Relaxed point defects in Sr3Sc2Cu2Te2O5 (I4/mmm)

Each is one defect in a periodic cell, named by the atoms that it adds and removes. Nearby atoms may have rearranged, and its site needn't be the most stable one. Unless it was free, the lattice is the bulk crystal's, which may come from another functional.

Te in place of one Sc atom (Cu18O45Sc17Sr27Te19, charge -3), loosely relaxed in r2SCAN:
126
Lattice="12.4669 0 0 0 12.4669 0 6.2334 6.2334 14.0274" pbc="T T T"
O 4.449 4.335 0.009
Sr 6.274 10.345 0.013
Sr 6.024 2.067 0.063
Sr 10.129 2.096 0.05
O 4.441 12.29 0.077
Sr 1.386 1.859 0.203
Sr 6.236 6.262 0.16
O 12.183 10.083 1.066
Sc 12.429 8.175 1.745
Sc 12.458 4.271 1.933
O 2.092 8.164 1.87
Sc 8.368 8.304 1.932
Sc 8.21 12.503 1.932
Sc 4.198 4.193 1.958
Sc 8.283 4.175 1.974
Sc 4.198 8.333 1.973
O 8.265 10.383 2.03
Te 13.371 11.663 2.045
O 4.273 2.115 2.108
O 8.238 2.12 2.135
O 10.371 4.154 2.079
O 2.149 4.359 2.111
Sc 4.223 12.42 2.076
O 10.164 12.506 2.084
O 12.649 2.356 2.309
O 8.325 6.232 2.279
O 4.281 6.284 2.284
O 6.291 8.297 2.267
O 10.399 8.264 2.303
O 6.255 4.211 2.363
O 12.471 6.241 2.487
O 4.258 10.338 2.463
O 6.216 12.464 2.478
O 2.538 12.592 3.149
Sr 10.599 10.537 3.396
Sr 10.614 1.943 3.503
Sr 10.408 6.247 3.729
Sr 2.134 6.311 3.667
Sr 6.28 2.114 3.755
Sr 2.097 2.269 3.8
Sr 6.313 6.264 3.766
Sr 6.355 10.352 3.771
Sr 2.472 10.47 4.277
Te 12.582 8.437 5.344
Te 8.435 4.109 5.371
Te 4.231 4.194 5.417
Te 8.486 8.35 5.375
Te 8.546 12.467 5.374
Te 12.498 4.247 5.475
Te 4.335 8.241 5.537
Te 12.615 12.579 5.6
Te 4.502 12.524 5.693
Cu 6.385 4.159 6.997
Cu 14.638 4.156 7.019
Cu 8.177 6.213 6.95
Cu 12.345 6.386 6.994
Cu 14.636 8.256 7.017
Cu 10.569 8.36 7.013
Cu 8.269 10.404 6.982
Cu 12.287 10.431 7.041
Cu 8.248 14.526 7.011
Cu 10.446 4.167 7.08
Cu 3.997 6.184 7.112
Cu 6.537 8.307 7.069
Cu 4.125 10.337 7.146
Cu 10.562 12.513 7.139
Cu 14.797 12.508 7.098
Cu 4.005 14.667 7.103
Cu 12.283 14.679 7.1
Cu 6.641 12.436 7.16
Te 6.17 6.215 8.635
Te 10.255 6.272 8.619
Te 14.454 10.355 8.618
Te 6.195 14.582 8.646
Te 14.399 6.219 8.652
Te 6.248 10.345 8.668
Te 10.288 10.384 8.682
Te 10.253 14.588 8.726
Te 14.432 14.591 8.686
Sr 16.54 12.443 10.202
Sr 12.364 8.309 10.301
Sr 16.528 8.335 10.282
Sr 8.289 12.467 10.316
Sr 12.407 12.468 10.275
Sr 12.362 16.632 10.304
Sr 16.551 16.578 10.341
Sr 8.318 8.316 10.427
Sr 8.206 16.636 10.407
O 6.162 12.422 11.488
O 16.47 6.211 11.601
O 6.193 8.374 11.584
O 12.413 10.39 11.645
O 12.372 6.217 11.671
O 14.489 12.452 11.691
O 16.556 14.462 11.736
O 12.435 14.558 11.704
O 14.47 8.333 11.779
O 10.365 12.48 11.795
O 10.291 16.614 11.795
O 10.411 8.303 11.927
O 8.309 10.444 11.86
O 16.548 10.411 11.866
O 8.262 14.5 11.944
O 6.14 16.582 11.887
O 14.459 16.615 11.914
Sc 6.1 6.293 11.973
O 8.241 6.255 11.952
Sc 14.408 6.26 11.985
Sc 6.187 10.404 11.982
Sc 14.434 10.403 12.025
Sc 10.412 14.518 12.05
Sc 14.499 14.518 12.045
Sc 10.385 10.401 12.103
Sc 6.122 14.421 12.078
Sc 10.333 6.215 12.176
O 18.128 6.732 13.759
Sr 16.453 12.349 13.891
O 18.595 13.726 13.925
Sr 8.372 16.216 13.865
O 14.339 6.351 13.964
O 6.259 10.461 13.966
O 14.383 10.519 14.009
Sr 8.262 12.318 14.006
O 14.431 14.279 14.002
O 10.611 14.678 14.02
Sr 16.584 17.189 13.953

Te in place of one Sc atom (Cu18O45Sc17Sr27Te19, charge -5), relaxed in r2SCAN:
126
Lattice="12.4669 0 0 0 12.4669 0 6.2334 6.2334 14.0274" pbc="T T T"
Sr 1.461 1.467 0.384
Sr 10.497 10.505 0.481
O 11.949 2.594 1.107
O 2.608 11.96 1.069
Sc 12.44 4.351 1.799
Sc 4.352 12.445 1.798
Sc 4.186 4.188 1.894
Sc 8.292 4.256 1.922
O 10.334 8.153 1.938
Sc 12.44 8.157 1.875
Sc 4.255 8.289 1.921
Sc 8.267 8.268 1.919
O 8.15 10.335 1.939
Sc 8.157 12.442 1.879
O 8.236 2.141 1.974
O 2.14 8.233 1.977
O 12.409 10.102 2.068
O 10.101 12.405 2.081
O 4.203 2.086 2.234
O 2.083 4.203 2.232
O 6.221 4.175 2.328
O 10.323 4.415 2.254
O 4.174 6.221 2.336
O 4.411 10.325 2.25
O 8.246 6.256 2.374
O 6.254 8.247 2.372
O 12.496 6.275 2.629
O 6.276 12.499 2.635
Te 13.053 13.032 3.24
Sr 10.444 2.119 3.262
Sr 2.123 10.434 3.264
Sr 6.265 2.145 3.739
Sr 2.14 6.265 3.739
Sr 6.241 6.241 3.751
Sr 10.37 6.301 3.756
Sr 6.297 10.372 3.755
Sr 10.853 10.85 3.806
Sr 2.51 2.513 4.028
Te 12.482 4.121 5.393
Te 8.445 4.166 5.385
Te 4.161 8.448 5.388
Te 8.43 8.434 5.375
Te 12.57 8.368 5.377
Te 4.115 12.481 5.393
Te 8.365 12.571 5.383
Te 4.357 4.359 5.717
Te 12.317 12.335 6.429
Cu 8.228 6.32 6.935
Cu 6.318 8.23 6.935
Cu 14.533 4.088 7.039
Cu 12.359 6.221 6.973
Cu 10.51 8.213 6.971
Cu 8.205 10.511 6.976
Cu 6.216 12.358 6.972
Cu 4.084 14.534 7.034
Cu 8.318 14.609 7.049
Cu 10.489 4.101 7.08
Cu 14.598 8.311 7.054
Cu 4.101 10.491 7.081
Cu 6.594 4.142 7.172
Cu 4.139 6.595 7.174
Cu 14.79 12.429 7.22
Cu 12.434 14.808 7.235
Cu 12.404 9.946 7.411
Cu 9.938 12.403 7.419
Te 10.288 6.219 8.618
Te 14.482 6.218 8.624
Te 6.216 10.288 8.624
Te 6.217 14.486 8.62
Te 6.257 6.259 8.695
Te 14.565 14.564 8.739
Te 10.17 10.169 8.778
Te 14.593 10.271 8.781
Te 10.27 14.597 8.785
Sr 12.389 12.393 10.127
Sr 12.397 8.287 10.318
Sr 8.288 12.401 10.312
Sr 16.59 12.399 10.25
Sr 12.395 16.595 10.256
Sr 16.57 16.572 10.338
Sr 16.627 8.33 10.4
Sr 8.33 16.633 10.403
Sr 8.258 8.257 10.6
O 12.424 6.198 11.498
O 6.195 12.428 11.491
O 16.518 6.216 11.648
O 14.475 12.439 11.639
O 12.437 14.479 11.642
O 12.436 10.372 11.743
O 10.37 12.438 11.735
O 6.213 16.521 11.652
O 16.566 14.435 11.774
O 14.434 16.567 11.774
O 8.296 6.16 11.945
O 6.155 8.3 11.949
O 10.414 8.267 11.914
O 14.487 8.309 11.904
O 8.267 10.419 11.905
O 16.608 10.432 11.879
O 8.307 14.489 11.9
O 10.429 16.61 11.891
Sc 6.136 6.139 11.969
Sc 14.434 6.172 11.959
Sc 14.524 10.411 12.032
Sc 6.171 14.434 11.957
Sc 10.408 14.525 12.034
Sc 14.489 14.491 11.98
Sc 10.356 10.359 12.081
Sc 10.467 6.202 12.28
Sc 6.201 10.471 12.261
Sr 12.454 12.453 13.792
O 18.413 18.421 13.836
O 14.365 6.201 13.916
Sr 16.548 7.788 13.905
O 6.204 14.351 13.913
Sr 7.778 16.55 13.903
O 11.384 6.289 14.021
Sr 12.61 8.437 13.97
O 10.615 10.631 14.004
O 14.356 10.68 13.987
O 6.285 11.364 14.013
Sr 8.434 12.604 13.972
Sr 16.494 12.58 13.986
O 10.676 14.347 13.988
O 14.309 14.309 13.957
Sr 12.578 16.493 13.992

Te in place of one Sc atom (Cu18O45Sc17Sr27Te19, charge -2, atomic moments summing to 0.7 μB), loosely relaxed in r2SCAN:
126
Lattice="12.4669 0 0 0 12.4669 0 6.2334 6.2334 14.0274" pbc="T T T"
Sr 2.091 6.242 0.046
Sr 10.19 6.235 0.045
O 0.191 8.276 0.032
Sr 6.211 6.226 0.089
Sr 10.724 10.614 0.623
Te 0.759 12.639 1.246
O 10.392 4.185 1.909
Sc 12.509 4.153 1.921
Sc 8.292 8.256 1.929
O 8.15 10.309 1.936
Sc 8.242 12.44 1.943
Sc 4.241 12.459 1.943
Sc 8.286 4.148 1.956
Sc 4.202 4.162 1.951
O 10.353 8.142 2.045
Sc 4.202 8.243 1.977
Sc 12.484 8.181 2.017
O 4.215 10.327 2.041
O 4.227 2.092 2.096
O 8.329 2.076 2.142
O 2.15 4.173 2.194
O 2.136 8.211 2.2
O 6.245 4.153 2.278
O 4.212 6.194 2.314
O 8.305 6.174 2.331
O 6.234 8.195 2.295
O 12.499 2.211 2.428
O 12.513 6.152 2.381
O 10.131 12.244 2.428
O 6.225 12.436 2.434
O 12.365 10.036 2.561
O 2.352 12.433 2.686
Sr 10.482 1.838 3.62
Sr 2.122 2.096 3.748
Sr 6.259 2.069 3.707
Sr 10.399 6.168 3.689
Sr 2.009 10.316 3.722
Sr 6.247 10.319 3.684
Sr 2.137 6.171 3.752
Sr 6.265 6.183 3.785
Sr 10.502 10.405 3.934
Te 4.228 4.1 5.443
Te 8.432 4.051 5.355
Te 12.477 4.079 5.404
Te 4.206 8.294 5.396
Te 8.375 8.265 5.387
Te 4.25 12.421 5.43
Te 12.516 8.161 5.489
Te 8.329 12.427 5.477
Te 12.566 12.431 5.575
Cu 6.397 4.171 6.984
Cu 14.587 4.224 6.976
Cu 8.258 6.118 6.978
Cu 4.026 6.22 7.014
Cu 6.331 8.382 7.022
Cu 10.437 8.352 7.042
Cu 14.639 8.372 7.048
Cu 4.059 10.344 7.019
Cu 8.218 10.29 7.036
Cu 12.385 10.254 7.042
Cu 8.193 14.517 7.05
Cu 10.46 4.209 7.059
Cu 12.385 6.086 7.081
Cu 14.732 12.512 7.09
Cu 6.279 12.583 7.078
Cu 10.443 12.583 7.06
Cu 4.111 14.46 7.067
Cu 12.342 14.541 7.095
Te 6.174 6.258 8.572
Te 14.485 6.256 8.65
Te 6.166 10.444 8.645
Te 10.317 10.427 8.646
Te 14.506 14.63 8.643
Te 10.297 6.263 8.664
Te 14.502 10.414 8.665
Te 6.176 14.642 8.704
Te 10.281 14.629 8.698
Sr 12.455 12.528 10.211
Sr 8.264 8.331 10.285
Sr 12.427 8.332 10.269
Sr 16.576 8.369 10.277
Sr 8.257 12.523 10.29
Sr 16.603 12.513 10.322
Sr 12.419 16.65 10.319
Sr 16.579 16.626 10.423
Sr 8.238 16.695 10.409
O 16.54 6.3 11.521
O 10.37 12.5 11.632
O 14.517 12.487 11.645
O 12.438 6.272 11.666
O 6.2 8.386 11.675
O 8.328 10.418 11.748
O 12.444 10.436 11.68
O 12.445 14.561 11.747
O 8.282 6.318 11.8
O 6.225 12.501 11.758
O 8.3 14.584 11.844
O 10.393 8.367 11.895
O 14.496 8.367 11.855
O 16.593 14.51 11.859
O 10.346 16.625 11.932
O 14.446 16.624 11.883
O 6.198 16.679 11.919
Sc 14.526 6.251 12.02
Sc 6.224 10.441 12.038
O 16.595 10.435 11.969
Sc 10.422 10.484 11.958
Sc 14.48 10.459 12.016
Sc 10.414 14.511 12.02
Sc 6.116 6.336 12.074
Sc 10.362 6.258 12.084
Sc 14.513 14.535 12.086
Sc 6.19 14.567 12.114
Sr 8.54 8.764 13.798
O 17.822 6.56 13.873
Sr 12.464 8.261 13.919
O 10.749 6.266 14.009
O 14.309 6.357 13.984
Sr 16.404 8.483 13.97
O 6.514 10.43 13.983
O 14.359 10.546 13.998
O 10.413 10.576 13.972
O 14.377 14.152 14.013
O 10.357 14.311 14.008
Sr 8.491 16.187 13.961
Sr 12.548 16.747 13.982

Te in place of one Sc atom (Cu18O45Sc17Sr27Te19, charge -4, atomic moments summing to 0.6 μB), loosely relaxed in r2SCAN:
126
Lattice="12.4669 0 0 0 12.4669 0 6.2334 6.2334 14.0274" pbc="T T T"
Sr 10.592 10.592 0.209
Sr 1.532 1.534 0.484
O 12.06 2.433 1.464
O 2.431 12.062 1.463
Sc 12.431 4.323 1.833
Sc 4.32 12.434 1.833
Sc 4.157 4.163 1.909
Sc 8.257 4.241 1.909
Sc 12.438 8.152 1.86
Sc 4.238 8.258 1.91
Sc 8.261 8.262 1.918
O 12.415 10.108 1.868
Sc 8.151 12.439 1.859
O 10.107 12.415 1.867
O 8.22 2.13 1.987
O 2.127 8.221 1.99
O 10.335 8.216 2.079
O 8.215 10.337 2.082
O 10.303 4.394 2.169
O 4.393 10.306 2.165
O 4.126 2.061 2.253
O 2.056 4.131 2.257
O 6.194 4.151 2.314
O 4.147 6.198 2.322
O 6.245 8.24 2.348
O 8.238 6.248 2.351
O 12.473 6.25 2.588
O 6.248 12.477 2.586
Sr 10.382 2.113 3.299
Sr 2.11 10.385 3.298
Sr 10.508 10.508 3.461
Sr 6.237 2.116 3.72
Sr 2.112 6.241 3.725
Sr 6.223 6.227 3.735
Sr 10.346 6.277 3.744
Sr 6.274 10.347 3.742
Te 12.735 12.737 3.674
Sr 2.35 2.357 3.976
Te 12.52 8.425 5.308
Te 8.424 12.524 5.309
Te 8.398 4.133 5.37
Te 12.439 4.165 5.383
Te 4.127 8.401 5.369
Te 8.364 8.367 5.425
Te 4.16 12.443 5.38
Te 4.285 4.288 5.612
Te 12.47 12.472 6.602
Cu 12.412 6.324 6.939
Cu 6.321 12.411 6.938
Cu 14.527 4.16 7.014
Cu 8.253 6.235 6.977
Cu 6.229 8.252 6.971
Cu 10.501 8.261 6.976
Cu 14.536 8.346 7.011
Cu 4.123 10.438 7.047
Cu 8.261 10.503 6.976
Cu 4.16 14.529 7.014
Cu 8.351 14.54 7.011
Cu 6.481 4.143 7.122
Cu 10.429 4.11 7.053
Cu 4.142 6.483 7.121
Cu 12.453 9.99 7.344
Cu 9.989 12.45 7.344
Cu 14.959 12.472 7.326
Cu 12.472 14.961 7.327
Te 10.329 6.226 8.609
Te 14.505 6.256 8.622
Te 6.226 10.327 8.608
Te 6.257 14.505 8.619
Te 6.244 6.245 8.697
Te 10.24 10.239 8.734
Te 14.632 10.279 8.78
Te 10.28 14.627 8.786
Te 14.638 14.638 8.752
Sr 12.438 12.437 10.17
Sr 12.435 8.324 10.28
Sr 8.322 12.435 10.28
Sr 16.609 12.433 10.262
Sr 12.433 16.609 10.264
Sr 16.63 8.33 10.425
Sr 8.329 16.63 10.424
Sr 16.615 16.615 10.383
Sr 8.295 8.295 10.527
O 12.454 6.232 11.484
O 6.229 12.455 11.484
O 12.455 10.395 11.736
O 10.393 12.456 11.726
O 14.51 12.461 11.66
O 12.46 14.511 11.662
O 16.552 6.227 11.793
O 10.444 8.302 11.826
O 8.3 10.444 11.823
O 16.596 14.479 11.795
O 6.226 16.553 11.791
O 14.478 16.596 11.794
O 8.343 6.193 11.937
O 6.192 8.343 11.938
O 14.501 8.32 11.903
O 16.621 10.448 11.876
O 8.319 14.502 11.9
O 10.447 16.621 11.879
Sc 6.208 6.208 12.001
Sc 14.444 6.198 11.99
Sc 14.532 10.42 12.027
Sc 6.199 14.445 11.99
Sc 10.418 14.531 12.026
Sc 14.514 14.516 12.002
Sc 10.375 10.379 12.06
Sc 10.48 6.239 12.151
Sc 6.238 10.482 12.152
Sr 12.447 12.447 13.813
O 14.17 6.204 13.923
Sr 12.589 8.38 13.931
Sr 8.385 12.585 13.934
O 6.206 14.176 13.923
O 18.548 18.547 13.868
O 11.156 6.294 13.985
Sr 16.651 7.862 14.009
O 10.569 10.594 14.003
O 14.348 10.667 13.979
O 6.292 11.159 13.985
Sr 16.522 12.491 13.988
O 10.66 14.342 13.979
O 14.335 14.336 13.97
Sr 12.485 16.523 13.989
Sr 7.86 16.651 14.009

Sr in place of one O atom (Cu18O44Sc18Sr28Te18, charge +2), relaxed in r2SCAN:
126
Lattice="12.4669 0 0 0 12.4669 0 6.2334 6.2334 14.0274" pbc="T T T"
O 3.924 0.03 0.002
Sr 10.638 0.721 0.005
Sr 1.956 1.979 0.002
Sr 6.387 2.203 0.006
O 4.455 4.071 0.002
O 8.098 4.437 0.001
O 12.378 4.602 0.004
Sr 2.061 6.339 0.002
O 0.122 8.193 0.001
O 4.207 8.295 0.002
Sr 10.152 9.988 0.006
Sr 2.323 10.313 0.002
Sr 6.238 10.321 0.001
O 8.446 12.048 0.002
O 12.294 2.034 1.744
O 8.399 2.071 1.914
Sc 4.168 4.104 1.955
Sc 12.512 4.23 1.973
Sc 8.207 4.26 2.044
Sc 4.17 8.282 1.985
Sc 8.23 8.257 2.008
O 10.389 8.283 2.008
Sc 12.541 8.311 2.006
Sc 8.282 12.362 1.975
Sc 4.159 12.48 1.954
O 2.072 4.082 2.148
Sc 12.568 12.313 2.085
O 6.243 12.45 2.123
O 10.363 4.271 2.21
O 4.156 6.189 2.158
O 2.118 8.283 2.223
O 4.146 10.387 2.155
O 10.412 12.315 2.239
O 4.173 2.056 2.323
O 12.514 6.255 2.342
O 6.201 8.29 2.289
O 8.279 10.316 2.301
O 2.082 12.497 2.313
O 6.222 4.109 2.351
O 8.245 6.25 2.398
O 12.537 10.33 2.395
Sr 10.383 2.056 3.565
Sr 6.216 2.042 3.747
Sr 2.117 6.214 3.746
Sr 10.392 6.247 3.747
Sr 6.206 10.361 3.739
Sr 2.142 2.063 3.778
Sr 6.175 6.215 3.811
Sr 10.384 10.326 3.751
Sr 2.145 10.358 3.796
Te 12.453 4.114 5.31
Te 8.315 12.443 5.33
Te 8.315 4.103 5.372
Te 4.154 8.292 5.428
Te 8.306 8.28 5.412
Te 12.486 8.283 5.408
Te 4.187 12.429 5.448
Te 12.467 12.473 5.379
Te 4.132 4.15 5.453
Cu 10.414 4.131 6.955
Cu 6.245 4.168 7.019
Cu 14.443 4.17 7.009
Cu 8.339 6.168 7.002
Cu 12.552 6.186 6.988
Cu 10.393 8.275 6.997
Cu 14.547 8.287 7.05
Cu 6.241 8.357 7.025
Cu 8.263 10.376 6.988
Cu 12.551 10.362 7.011
Cu 6.305 12.43 7.035
Cu 10.367 12.478 6.959
Cu 14.53 12.455 7.019
Cu 4.181 14.523 7.032
Cu 8.348 14.49 6.969
Cu 12.449 14.553 6.997
Cu 4.19 6.231 7.06
Cu 4.204 10.343 7.061
Te 10.444 6.198 8.591
Te 6.269 6.264 8.65
Te 10.395 10.388 8.561
Te 6.271 14.534 8.615
Te 10.393 14.536 8.607
Te 14.539 14.541 8.608
Te 14.57 6.229 8.68
Te 6.254 10.36 8.71
Te 14.579 10.362 8.659
Sr 12.422 12.461 10.212
Sr 8.386 16.602 10.238
Sr 8.394 8.31 10.253
Sr 12.47 8.285 10.283
Sr 8.364 12.452 10.286
Sr 16.638 12.494 10.277
Sr 12.451 16.61 10.288
Sr 16.632 16.573 10.276
Sr 16.629 8.297 10.463
O 14.489 12.493 11.63
O 6.312 16.569 11.635
O 8.322 6.279 11.723
O 10.422 8.297 11.707
O 12.466 10.357 11.674
O 6.289 12.493 11.691
O 12.442 14.535 11.739
O 14.521 16.561 11.723
O 16.654 6.09 11.794
O 16.605 10.517 11.82
O 8.359 14.523 11.807
Sc 6.34 6.087 11.95
O 12.487 6.228 11.907
O 8.313 10.321 11.889
O 10.399 12.43 11.869
O 10.386 16.628 11.878
Sc 14.448 10.504 11.984
Sc 10.412 14.523 12.045
Sc 14.472 14.503 12.012
O 16.63 14.524 12.018
Sc 6.314 14.55 12.022
Sc 14.525 6.136 12.058
Sc 10.401 6.254 12.079
O 14.645 8.313 12.113
Sc 10.412 10.345 12.076
Sc 6.285 10.469 12.062
O 6.06 8.272 12.296
Sr 16.483 9.594 14.025
Sr 12.331 12.458 14.026
Sr 16.811 12.812 14.021
O 14.393 14.544 14.025

Sr in place of one O atom (Cu18O44Sc18Sr28Te18, charge +4), loosely relaxed in r2SCAN:
126
Lattice="12.4669 0 0 0 12.4669 0 6.2334 6.2334 14.0274" pbc="T T T"
O 3.639 0.001 -0.001
Sr 6.108 2.097 0.007
Sr 2.072 2.272 0.003
Sr 10.128 2.712 0.002
O 4.178 4.067 0.002
O 0.007 4.396 0.003
O 8.273 4.386 0
Sr 1.951 6.235 0.004
O 0.009 8.071 -0.001
O 4.179 8.398 0.001
Sr 10.12 9.757 0
Sr 6.108 10.37 0
O 9.002 12.465 -0.001
O 12.446 1.848 1.665
O 12.447 10.622 1.671
O 6.25 12.466 1.829
Sc 4.096 12.468 1.924
Sc 8.385 12.468 1.88
Sc 4.141 4.162 1.969
Sc 8.232 4.24 2
Sc 12.478 4.154 1.965
Sc 8.232 8.226 1.998
Sc 4.142 8.306 1.969
Sc 12.478 8.321 1.961
O 8.304 2.108 2.098
O 10.386 4.145 2.128
O 10.386 8.322 2.125
O 8.308 10.36 2.097
O 4.191 2.067 2.227
O 2.055 4.069 2.207
O 6.204 4.192 2.236
O 4.094 6.234 2.172
O 12.496 6.236 2.239
O 6.204 8.276 2.238
O 2.056 8.397 2.205
O 4.189 10.402 2.225
O 8.295 6.234 2.412
O 10.429 12.469 2.442
O 2.116 12.469 2.595
Sc 12.587 12.471 2.566
Sr 6.245 10.395 3.649
Sr 6.243 2.073 3.652
Sr 10.274 2.11 3.732
Sr 2.084 6.233 3.72
Sr 10.393 6.235 3.736
Sr 10.275 10.36 3.731
Sr 6.187 6.235 3.788
Sr 2.254 2.117 3.873
Sr 2.252 10.352 3.866
Te 12.465 4.118 5.278
Te 12.466 8.348 5.272
Te 8.29 4.151 5.414
Te 4.171 8.286 5.445
Te 8.3 8.328 5.407
Te 8.245 12.475 5.377
Te 4.169 4.175 5.455
Te 4.272 12.46 5.478
Te 12.48 12.461 5.458
Cu 12.544 6.245 6.873
Cu 6.246 4.031 7.02
Cu 10.415 4.142 6.956
Cu 14.479 4.173 6.989
Cu 8.435 6.248 7.013
Cu 10.428 8.329 6.954
Cu 14.484 8.313 6.998
Cu 6.25 8.458 6.999
Cu 12.491 10.237 7.034
Cu 8.265 10.421 7.023
Cu 10.301 12.478 6.951
Cu 14.628 12.452 7.013
Cu 8.275 14.533 7.042
Cu 12.488 14.673 7.02
Cu 4.108 6.245 7.075
Cu 4.211 10.355 7.064
Cu 4.21 14.548 7.064
Cu 6.298 12.452 7.153
Te 6.271 6.243 8.57
Te 10.526 6.236 8.553
Te 14.503 6.232 8.638
Te 10.41 10.416 8.573
Te 14.543 10.381 8.623
Te 10.417 14.526 8.582
Te 14.541 14.553 8.612
Te 6.236 14.579 8.749
Te 6.243 10.351 8.754
Sr 8.5 8.349 10.156
Sr 12.423 12.464 10.239
Sr 8.497 16.58 10.158
Sr 16.514 8.34 10.3
Sr 8.325 12.465 10.31
Sr 16.634 12.467 10.291
Sr 16.515 16.591 10.295
Sr 12.487 8.307 10.379
Sr 12.487 16.628 10.378
O 8.358 6.232 11.43
Sc 6.362 6.231 11.463
O 16.668 6.23 11.585
O 14.534 12.465 11.614
O 10.43 8.299 11.801
O 8.291 10.301 11.823
O 12.441 10.427 11.795
O 6.267 12.465 11.79
O 12.44 14.505 11.789
O 8.292 14.63 11.824
O 10.429 16.633 11.805
O 14.545 8.339 11.929
O 16.625 10.378 11.901
O 10.329 12.465 11.858
O 16.624 14.554 11.901
O 14.543 16.591 11.929
Sc 14.47 10.472 12.027
Sc 14.469 14.459 12.025
Sc 10.336 6.233 12.102
Sc 14.622 6.232 12.145
Sc 6.249 10.382 12.068
Sc 10.376 10.393 12.061
Sc 6.248 14.548 12.065
Sc 10.377 14.537 12.06
O 12.49 6.234 12.197
O 6.216 8.077 12.359
O 6.221 16.853 12.361
Sr 17.619 6.232 14.024
Sr 12.374 12.464 14.025
Sr 16.742 12.468 14.025
O 14.503 14.314 14.025
Sr 8.31 16.427 14.026

Sr in place of one O atom (Cu18O44Sc18Sr28Te18, charge -2), loosely relaxed in r2SCAN:
126
Lattice="12.4669 0 0 0 12.4669 0 6.2334 6.2334 14.0274" pbc="T T T"
Sr 2.396 2.595 0.02
O 4.367 4.321 0.008
O 0.189 8.461 0.029
O 4.333 12.357 0.001
O 0.221 4.255 0.118
Sr 10.441 5.841 0.118
Sr 1.909 6.374 0.084
O 0.048 12.07 0.11
Sr 11.651 2.013 0.578
Sc 8.357 4.155 1.92
Sc 8.412 8.314 1.911
Sc 8.345 12.445 1.917
O 4.29 2.091 2.026
O 8.344 2.065 2.046
Sc 4.335 4.271 2.012
Sc 4.273 8.289 1.969
Sc 12.526 8.337 2
Sc 4.251 12.382 1.98
O 10.529 4.056 2.141
Sc 12.685 12.285 2.141
O 2.293 4.222 2.222
Sc 12.671 4.229 2.217
O 8.498 6.23 2.153
O 12.582 6.292 2.194
O 2.197 8.261 2.233
O 4.323 10.329 2.241
O 8.466 10.384 2.201
O 10.533 12.512 2.179
O 6.364 8.276 2.284
O 10.474 8.316 2.256
O 6.317 12.439 2.316
O 6.36 4.185 2.379
O 4.33 6.269 2.385
O 2.257 12.31 2.409
O 12.603 10.3 2.496
Sr 2.288 2.034 3.685
Sr 6.344 2.064 3.678
Sr 6.376 10.346 3.7
Sr 10.395 2.042 3.784
Sr 10.512 6.234 3.764
Sr 2.234 6.262 3.783
Sr 6.413 6.258 3.764
Sr 2.253 10.274 3.81
Sr 10.477 10.364 3.754
Te 12.622 4.018 5.188
Te 4.317 4.139 5.428
Te 8.461 4.157 5.409
Te 4.32 12.419 5.403
Te 8.418 12.437 5.396
Te 12.597 12.438 5.369
Te 12.621 8.245 5.505
Te 4.35 8.277 5.48
Te 8.479 8.306 5.467
Cu 10.632 4.236 6.917
Cu 14.603 4.223 6.937
Cu 12.319 14.524 6.932
Cu 6.436 4.187 7.04
Cu 12.246 6.058 7.004
Cu 4.051 10.356 7.029
Cu 8.109 10.401 7.049
Cu 12.283 10.404 7.026
Cu 6.371 12.414 7.048
Cu 10.569 12.465 6.993
Cu 14.701 12.479 6.975
Cu 4.012 14.503 6.958
Cu 8.118 14.508 6.954
Cu 4.006 6.183 7.062
Cu 8.225 6.218 7.065
Cu 6.468 8.328 7.116
Cu 10.582 8.274 7.096
Cu 14.77 8.318 7.089
Te 10.254 14.604 8.532
Te 14.415 6.241 8.634
Te 10.221 10.409 8.639
Te 14.454 10.428 8.619
Te 6.126 14.538 8.619
Te 14.445 14.582 8.563
Te 6.133 6.251 8.672
Te 6.122 10.39 8.737
Te 10.209 6.295 8.799
Sr 12.308 8.335 10.223
Sr 12.369 12.552 10.182
Sr 12.326 16.607 10.182
Sr 8.215 16.615 10.313
Sr 16.554 16.64 10.291
Sr 16.563 8.306 10.353
Sr 8.21 12.501 10.359
Sr 16.561 12.495 10.369
Sr 8.217 8.333 10.47
O 14.338 8.334 11.567
O 12.364 10.459 11.586
O 12.333 6.219 11.666
O 10.328 12.515 11.664
O 14.444 12.527 11.72
O 12.404 14.572 11.725
O 6.137 16.621 11.732
O 14.441 16.609 11.687
O 8.252 14.555 11.83
O 16.563 14.587 11.769
O 10.297 16.6 11.843
O 8.233 6.171 11.87
Sc 14.362 6.172 11.865
O 16.507 6.264 11.91
O 8.283 10.428 11.9
O 16.514 10.375 11.915
Sc 14.379 10.486 11.89
O 6.135 12.493 11.927
Sc 10.298 6.212 12.039
O 10.329 8.36 12.049
Sc 10.386 10.512 12.034
Sc 14.496 14.576 12.016
O 6.201 8.292 12.074
Sc 10.355 14.54 12.052
Sc 6.15 14.583 12.105
Sc 6.184 6.195 12.171
Sc 6.187 10.402 12.171
Sr 15.406 8.311 13.601
O 14.331 10.532 13.947
Sr 8.263 16.622 13.945
Sr 12.469 16.646 13.902
O 14.322 18.557 13.938
Sr 12.081 8.241 13.995
Sr 12.573 12.554 13.983
O 10.491 14.421 14.023
O 14.365 14.605 13.985
Sr 16.555 16.912 14.02
